Relaxed structures: Fm-3m GeTe(100) on P4/nmm PbBrF(001)

1 cell of GeTe(100) on 1 of PbBrF(001), with [01-1] along [100]; the film is strained by −0.7% and −0.7% in the plane and +0.2% along its normal. The learned potential PET-MAD placed the film on the substrate, for up to three pairs of terminations. DFT then relaxed up to 6 Å on each side of the interface, with the rest of the substrate held and the rest of the film rigid, and the same atoms of each slab alone.

The interface (6 Br, 6 F, 8 Ge, 6 Pb and 8 Te atoms), relaxed in r2SCAN+rVV10:
34
Lattice="4.1742 0 0 0 4.1742 0 0 0 57.6" pbc="T T F"
Br 2.091 0.005 6.622
Pb 4.17 2.081 7.897
F 0.002 0.003 9.362
F 2.092 2.089 9.359
Pb 2.087 0.002 10.818
Br 0 2.087 12.03
Br 2.087 0 14.29
Pb 0 2.087 15.482
F 0 0 16.935
F 2.087 2.087 16.935
Pb 2.087 0 18.387
Br 0 2.087 19.579
Br 2.087 0 21.839
Pb 0 2.089 23.043
F 0 0.002 24.486
F 2.087 2.09 24.486
Pb 2.088 0.003 25.939
Br 0.001 2.089 27.106
Te 2.093 0.003 30.005
Ge 4.167 2.267 30.281
Ge 2.086 0.147 32.898
Te 0.001 2.103 33.047
Te 2.086 0.026 36.032
Ge 4.174 2.113 36.032
Ge 2.086 0.026 39.01
Te 4.174 2.113 39.01
Te 2.086 0.026 41.989
Ge 4.174 2.113 41.989
Ge 2.086 0.026 44.967
Te 4.174 2.113 44.967
Te 2.088 4.116 47.978
Ge 4.169 2.196 48.095
Ge 2.086 0.186 50.757
Te 4.174 2.007 50.941

The strained slab of Fm-3m GeTe(100) alone (8 Ge and 8 Te atoms), relaxed in r2SCAN+rVV10:
16
Lattice="4.1742 0 0 0 4.1742 0 0 0 34.56" pbc="T T F"
Te 2.086 0.075 6.816
Ge 4.171 2.368 7.08
Ge 2.094 0.206 9.652
Te 0.009 2.161 9.825
Te 2.092 0.079 12.813
Ge 0.005 2.167 12.813
Ge 2.092 0.079 15.792
Te 0.005 2.167 15.792
Te 2.092 0.079 18.77
Ge 0.005 2.167 18.77
Ge 2.092 0.079 21.749
Te 0.005 2.167 21.749
Te 2.094 4.17 24.759
Ge 0.001 2.25 24.876
Ge 2.092 0.24 27.539
Te 0.005 2.061 27.722
